Relaxed surfaces of HfTi3O8 (P-1)

Miller indices refer to the conventional cell with roughly a = 4.9 Å, b = 5.2 Å, c = 9.9 Å, alpha = 92.0°, beta = 91.1°, gamma = 99.2°. A slab's termination, or an adsorbate's site, needn't be the most stable one. Unless it was free, the lattice is the bulk crystal's, which may come from another functional.

A (010) slab (4 Hf, 32 O and 12 Ti atoms), relaxed in r2SCAN with the first 20 atoms held:
48
Lattice="4.8906 0 0 0.1702 9.8519 0 0 0 24.85" pbc="T T F"
O 1.286 4.141 10.576
O 1.38 9.137 10.616
Ti 2.734 0.404 10.948
Ti 2.83 5.299 10.946
Ti 0.054 2.865 11.285
Hf 5.004 7.759 11.367
O 1.65 1.741 11.627
O 1.8 6.589 11.757
O 3.468 3.896 12.139
O 3.491 8.853 12.258
O 3.979 1.354 12.592
O 4.001 6.311 12.711
O 0.779 3.618 13.093
O 0.929 8.466 13.223
Hf 2.466 2.448 13.483
Ti 2.526 7.342 13.565
Ti 4.639 4.908 13.903
Ti 4.736 9.803 13.902
O 1.199 1.07 14.234
O 1.293 6.066 14.274
O 4.525 0.909 7.612
O 4.434 6.055 7.672
O 1.595 3.566 7.891
O 1.873 8.367 7.922
Hf 3.289 2.242 8.414
Ti 3.318 7.16 8.552
Ti 0.641 4.804 8.748
Ti 0.811 9.595 8.699
O 1.988 1.005 9.127
O 2.028 6.02 9.204
O 3.997 3.812 9.496
O 4.121 8.646 9.514
O 4.187 1.463 10.159
O 4.264 6.259 10.172
O 3.206 3.948 14.678
O 3.283 8.744 14.691
O 3.349 1.561 15.336
O 3.473 6.394 15.354
O 0.552 4.187 15.646
O 0.591 9.202 15.723
Ti 1.938 5.403 16.102
Ti 1.769 0.612 16.151
Ti 4.152 3.047 16.298
Hf 4.181 7.965 16.436
O 0.706 1.839 16.928
O 0.985 6.641 16.959
O 3.036 4.152 17.178
O 2.945 9.297 17.238

A (010) slab (4 Hf, 32 O and 12 Ti atoms), relaxed in r2SCAN with the first 24 atoms held:
48
Lattice="4.8906 0 0 0.1702 9.8519 0 0 0 24.85" pbc="T T F"
O 4.525 0.909 6.362
O 4.434 6.055 6.422
O 1.595 3.566 6.641
O 1.873 8.367 6.672
Hf 3.289 2.242 7.164
Ti 3.318 7.16 7.302
Ti 0.811 9.595 7.449
Ti 0.641 4.804 7.498
O 1.988 1.005 7.877
O 2.028 6.02 7.954
O 3.997 3.812 8.246
O 4.121 8.646 8.264
O 4.187 1.463 8.909
O 4.264 6.259 8.922
O 1.286 4.141 9.326
O 1.38 9.137 9.366
Ti 2.734 0.404 9.698
Ti 2.83 5.299 9.696
Ti 0.054 2.865 10.035
Hf 5.004 7.759 10.117
O 1.65 1.741 10.377
O 1.8 6.589 10.507
O 3.468 3.896 10.889
O 3.491 8.853 11.008
O 3.939 1.362 11.45
O 4.008 6.364 11.592
O 0.824 3.669 11.803
O 0.98 8.525 11.94
Hf 2.433 2.469 12.308
Ti 2.531 7.356 12.379
Ti 4.77 9.788 12.638
Ti 4.721 4.928 12.663
O 1.067 1.192 13.102
O 1.29 6.148 13.108
O 3.261 3.996 13.418
O 3.303 8.784 13.446
O 3.207 1.67 14.214
O 3.413 6.472 14.227
O 0.581 4.215 14.408
O 0.596 9.218 14.487
Ti 1.896 5.485 14.944
Ti 1.68 0.701 14.996
Ti 4.114 3.12 15.088
Hf 4.147 8.043 15.246
O 0.59 1.893 15.792
O 0.914 6.689 15.804
O 3.01 4.225 15.97
O 2.892 9.366 16.03

A (010) slab with CO added as an adsorbate (1 C, 8 Hf, 65 O and 24 Ti atoms), relaxed in r2SCAN with the first 48 atoms held:
98
Lattice="9.7813 0 0 0.1702 9.8519 0 0 0 24.85" pbc="T T F"
O 4.525 0.909 6.362
O 9.416 0.909 6.362
O 4.434 6.055 6.422
O 9.324 6.055 6.422
O 1.595 3.566 6.641
O 6.485 3.566 6.641
O 1.873 8.367 6.672
O 6.763 8.367 6.672
Hf 3.289 2.242 7.164
Hf 8.179 2.242 7.164
Ti 3.318 7.16 7.302
Ti 8.208 7.16 7.302
Ti 0.811 9.595 7.449
Ti 5.701 9.595 7.449
Ti 0.641 4.804 7.498
Ti 5.532 4.804 7.498
O 1.988 1.005 7.877
O 6.879 1.005 7.877
O 2.028 6.02 7.954
O 6.918 6.02 7.954
O 3.997 3.812 8.246
O 8.887 3.812 8.246
O 4.121 8.646 8.264
O 9.012 8.646 8.264
O 4.187 1.463 8.909
O 9.077 1.463 8.909
O 4.264 6.259 8.922
O 9.154 6.259 8.922
O 1.286 4.141 9.326
O 6.177 4.141 9.326
O 1.38 9.137 9.366
O 6.271 9.137 9.366
Ti 2.734 0.404 9.698
Ti 7.625 0.404 9.698
Ti 2.83 5.299 9.696
Ti 7.721 5.299 9.696
Ti 0.054 2.865 10.035
Ti 4.944 2.865 10.035
Hf 5.004 7.759 10.117
Hf 9.894 7.759 10.117
O 1.65 1.741 10.377
O 6.541 1.741 10.377
O 1.8 6.589 10.507
O 6.691 6.589 10.507
O 3.468 3.896 10.889
O 8.359 3.896 10.889
O 3.491 8.853 11.008
O 8.382 8.853 11.008
O 8.839 1.352 11.423
O 3.932 1.363 11.466
O 8.98 6.344 11.5
O 4.049 6.401 11.723
O 0.854 3.724 11.823
O 5.752 3.718 11.84
O 5.871 8.541 11.938
O 0.938 8.561 11.953
Hf 2.467 2.527 12.334
Hf 7.368 2.486 12.275
Ti 2.498 7.448 12.259
Ti 7.51 7.359 12.334
Ti 9.741 5.042 12.745
Ti 4.808 9.788 12.668
Ti 9.605 9.812 12.727
Ti 4.883 4.987 12.777
O 1.028 1.245 13.115
O 5.973 1.199 13.066
O 1.557 6.204 13.235
O 6.309 6.23 13.197
O 8.223 4.017 13.413
O 3.4 4.044 13.455
O 3.265 8.703 13.488
O 8.108 8.753 13.488
O 8.671 6.386 13.927
O 8.181 1.609 14.088
O 3.185 1.689 14.215
O 0.703 4.212 14.413
O 0.494 9.246 14.547
O 5.474 9.234 14.527
O 5.554 4.379 14.569
Ti 7.229 5.33 14.856
Ti 1.575 0.749 14.98
Ti 6.614 0.707 14.969
Ti 9.149 3.023 15.004
Ti 4.159 3.136 15.106
O 3.537 6.464 15.083
Ti 1.942 5.518 15.171
Hf 8.888 7.902 15.316
Hf 3.964 8.322 15.379
O 5.522 1.913 15.764
O 0.563 1.902 15.883
O 0.785 6.654 15.915
O 8.074 4.034 15.969
O 7.247 6.721 15.951
O 7.788 9.484 16.037
O 2.977 4.04 16.061
O 2.722 9.562 16.16
C 5.417 8.055 17.438
O 5.966 7.988 18.412

A (010) slab with CO added as an adsorbate (1 C, 8 Hf, 65 O and 24 Ti atoms), relaxed in r2SCAN with the first 48 atoms held:
98
Lattice="9.7813 0 0 0.1702 9.8519 0 0 0 24.85" pbc="T T F"
O 4.525 0.909 6.362
O 9.416 0.909 6.362
O 4.434 6.055 6.422
O 9.324 6.055 6.422
O 1.595 3.566 6.641
O 6.485 3.566 6.641
O 1.873 8.367 6.672
O 6.763 8.367 6.672
Hf 3.289 2.242 7.164
Hf 8.179 2.242 7.164
Ti 3.318 7.16 7.302
Ti 8.208 7.16 7.302
Ti 0.811 9.595 7.449
Ti 5.701 9.595 7.449
Ti 0.641 4.804 7.498
Ti 5.532 4.804 7.498
O 1.988 1.005 7.877
O 6.879 1.005 7.877
O 2.028 6.02 7.954
O 6.918 6.02 7.954
O 3.997 3.812 8.246
O 8.887 3.812 8.246
O 4.121 8.646 8.264
O 9.012 8.646 8.264
O 4.187 1.463 8.909
O 9.077 1.463 8.909
O 4.264 6.259 8.922
O 9.154 6.259 8.922
O 1.286 4.141 9.326
O 6.177 4.141 9.326
O 1.38 9.137 9.366
O 6.271 9.137 9.366
Ti 2.734 0.404 9.698
Ti 7.625 0.404 9.698
Ti 2.83 5.299 9.696
Ti 7.721 5.299 9.696
Ti 0.054 2.865 10.035
Ti 4.944 2.865 10.035
Hf 5.004 7.759 10.117
Hf 9.894 7.759 10.117
O 1.65 1.741 10.377
O 6.541 1.741 10.377
O 1.8 6.589 10.507
O 6.691 6.589 10.507
O 3.468 3.896 10.889
O 8.359 3.896 10.889
O 3.491 8.853 11.008
O 8.382 8.853 11.008
O 3.952 1.356 11.435
O 8.855 1.364 11.477
O 4.122 6.389 11.682
O 5.775 3.706 11.806
O 8.998 6.419 11.753
O 0.867 3.739 11.888
O 0.96 8.571 11.966
O 5.849 8.601 11.953
Hf 2.493 2.518 12.246
Ti 2.515 7.437 12.198
Ti 7.4 7.518 12.213
Hf 7.401 2.531 12.305
Ti 4.977 5.022 12.697
Ti 4.74 9.829 12.732
Ti 9.674 9.844 12.7
Ti 9.798 5.047 12.788
O 1.106 1.236 13.114
O 5.938 1.301 13.128
O 1.58 6.163 13.219
O 6.4 6.229 13.253
O 8.294 4.064 13.462
O 3.319 4.154 13.47
O 3.406 8.449 13.545
O 8.169 8.773 13.527
O 3.302 1.637 14.081
O 8.123 1.69 14.2
O 5.556 4.265 14.447
O 0.639 9.264 14.595
O 5.442 9.32 14.571
O 0.574 4.459 14.71
Ti 2.279 5.105 14.85
Ti 1.671 0.818 15
Ti 6.524 0.792 14.975
Ti 4.299 2.991 15.021
Ti 8.956 3.191 15.118
Ti 6.79 5.606 15.148
O 8.404 6.513 15.117
Hf 4.043 8.119 15.435
Hf 8.857 8.372 15.385
O 2.687 6.643 15.666
O 0.59 1.979 15.795
O 5.501 1.931 15.91
O 5.63 6.742 15.893
O 3.121 3.87 16.009
O 7.775 4.076 16.062
O 2.915 9.595 16.119
O 7.641 9.621 16.192
O 0.378 8.013 17.295
C 1.393 7.903 17.872
O 2.337 7.776 18.512

A (010) slab (8 Hf, 64 O and 24 Ti atoms), relaxed in r2SCAN with the first 48 atoms held:
96
Lattice="9.7813 0 0 0.1702 9.8519 0 0 0 24.85" pbc="T T F"
O 4.525 0.909 6.362
O 9.416 0.909 6.362
O 4.434 6.055 6.422
O 9.324 6.055 6.422
O 1.595 3.566 6.641
O 6.485 3.566 6.641
O 1.873 8.367 6.672
O 6.763 8.367 6.672
Hf 3.289 2.242 7.164
Hf 8.179 2.242 7.164
Ti 3.318 7.16 7.302
Ti 8.208 7.16 7.302
Ti 0.811 9.595 7.449
Ti 5.701 9.595 7.449
Ti 0.641 4.804 7.498
Ti 5.532 4.804 7.498
O 1.988 1.005 7.877
O 6.879 1.005 7.877
O 2.028 6.02 7.954
O 6.918 6.02 7.954
O 3.997 3.812 8.246
O 8.887 3.812 8.246
O 4.121 8.646 8.264
O 9.012 8.646 8.264
O 4.187 1.463 8.909
O 9.077 1.463 8.909
O 4.264 6.259 8.922
O 9.154 6.259 8.922
O 1.286 4.141 9.326
O 6.177 4.141 9.326
O 1.38 9.137 9.366
O 6.271 9.137 9.366
Ti 2.734 0.404 9.698
Ti 7.625 0.404 9.698
Ti 2.83 5.299 9.696
Ti 7.721 5.299 9.696
Ti 0.054 2.865 10.035
Ti 4.944 2.865 10.035
Hf 5.004 7.759 10.117
Hf 9.894 7.759 10.117
O 1.65 1.741 10.377
O 6.541 1.741 10.377
O 1.8 6.589 10.507
O 6.691 6.589 10.507
O 3.468 3.896 10.889
O 8.359 3.896 10.889
O 3.491 8.853 11.008
O 8.382 8.853 11.008
O 8.84 1.352 11.423
O 3.936 1.365 11.466
O 8.981 6.342 11.497
O 4.049 6.4 11.721
O 0.854 3.722 11.822
O 5.751 3.714 11.842
O 5.869 8.545 11.942
O 0.938 8.558 11.951
Ti 2.486 7.428 12.237
Hf 2.467 2.527 12.336
Hf 7.373 2.487 12.275
Ti 7.515 7.359 12.338
Ti 9.733 5.038 12.745
Ti 4.82 9.802 12.666
Ti 9.608 9.812 12.733
Ti 4.885 4.982 12.783
O 1.03 1.247 13.116
O 5.976 1.196 13.07
O 1.56 6.199 13.227
O 6.31 6.233 13.194
O 8.221 4.017 13.411
O 3.398 4.043 13.455
O 3.25 8.716 13.486
O 8.111 8.754 13.491
O 8.676 6.388 13.924
O 8.182 1.612 14.087
O 3.19 1.686 14.214
O 0.704 4.211 14.41
O 0.499 9.248 14.545
O 5.552 4.379 14.566
O 5.483 9.224 14.553
Ti 7.227 5.344 14.861
Ti 6.624 0.706 14.984
Ti 1.571 0.756 14.986
Ti 9.146 3.029 15.007
Ti 4.164 3.133 15.109
O 3.547 6.455 15.074
Ti 1.949 5.509 15.173
Hf 8.889 7.903 15.327
Hf 3.925 8.33 15.31
O 5.528 1.922 15.764
O 0.559 1.91 15.887
O 0.795 6.653 15.908
O 7.249 6.736 15.938
O 8.077 4.047 15.97
O 7.819 9.507 16.036
O 2.974 4.035 16.061
O 2.722 9.565 16.157

A (010) slab (8 Hf, 64 O and 24 Ti atoms), relaxed in HSE06+D4 with the first 48 atoms held:
96
Lattice="9.7813 0 0 0.1702 9.8519 0 0 0 24.85" pbc="T T F"
O 4.525 0.909 6.362
O 9.416 0.909 6.362
O 4.434 6.055 6.422
O 9.324 6.055 6.422
O 1.595 3.566 6.641
O 6.485 3.566 6.641
O 1.873 8.367 6.672
O 6.763 8.367 6.672
Hf 3.289 2.242 7.164
Hf 8.179 2.242 7.164
Ti 3.318 7.16 7.302
Ti 8.208 7.16 7.302
Ti 0.811 9.595 7.449
Ti 5.701 9.595 7.449
Ti 0.641 4.804 7.498
Ti 5.532 4.804 7.498
O 1.988 1.005 7.877
O 6.879 1.005 7.877
O 2.028 6.02 7.954
O 6.918 6.02 7.954
O 3.997 3.812 8.246
O 8.887 3.812 8.246
O 4.121 8.646 8.264
O 9.012 8.646 8.264
O 4.187 1.463 8.909
O 9.077 1.463 8.909
O 4.264 6.259 8.922
O 9.154 6.259 8.922
O 1.286 4.141 9.326
O 6.177 4.141 9.326
O 1.38 9.137 9.366
O 6.271 9.137 9.366
Ti 2.734 0.404 9.698
Ti 7.625 0.404 9.698
Ti 2.83 5.299 9.696
Ti 7.721 5.299 9.696
Ti 0.054 2.865 10.035
Ti 4.944 2.865 10.035
Hf 5.004 7.759 10.117
Hf 9.894 7.759 10.117
O 1.65 1.741 10.377
O 6.541 1.741 10.377
O 1.8 6.589 10.507
O 6.691 6.589 10.507
O 3.468 3.896 10.889
O 8.359 3.896 10.889
O 3.491 8.853 11.008
O 8.382 8.853 11.008
O 8.82 1.341 11.402
O 3.918 1.352 11.451
O 8.967 6.337 11.469
O 4.029 6.398 11.705
O 0.832 3.718 11.802
O 5.734 3.697 11.814
O 0.933 8.55 11.937
O 5.862 8.534 11.927
Ti 2.48 7.424 12.216
Hf 2.448 2.525 12.309
Hf 7.359 2.486 12.251
Ti 7.507 7.348 12.305
Ti 4.815 9.782 12.633
Ti 4.877 4.972 12.738
Ti 9.713 5.036 12.719
Ti 9.604 9.795 12.693
O 5.959 1.178 13.026
O 1 1.24 13.075
O 6.298 6.22 13.136
O 1.541 6.206 13.193
O 3.396 4.049 13.408
O 8.206 4.034 13.375
O 3.24 8.711 13.441
O 8.101 8.751 13.437
O 8.639 6.401 13.869
O 8.12 1.66 14.076
O 3.117 1.733 14.202
O 0.659 4.245 14.371
O 5.518 4.406 14.509
O 0.455 9.28 14.497
O 5.429 9.26 14.506
Ti 7.19 5.367 14.797
Ti 6.568 0.746 14.932
Ti 1.515 0.799 14.94
Ti 9.095 3.068 14.967
Ti 4.111 3.176 15.06
Ti 1.894 5.558 15.122
O 3.485 6.498 15.063
Hf 8.832 7.94 15.268
Hf 3.879 8.366 15.281
O 5.481 1.951 15.691
O 0.51 1.945 15.826
O 0.75 6.676 15.848
O 8.039 4.079 15.915
O 7.199 6.749 15.859
O 2.943 4.067 15.996
O 7.753 9.527 15.966
O 2.662 9.602 16.093
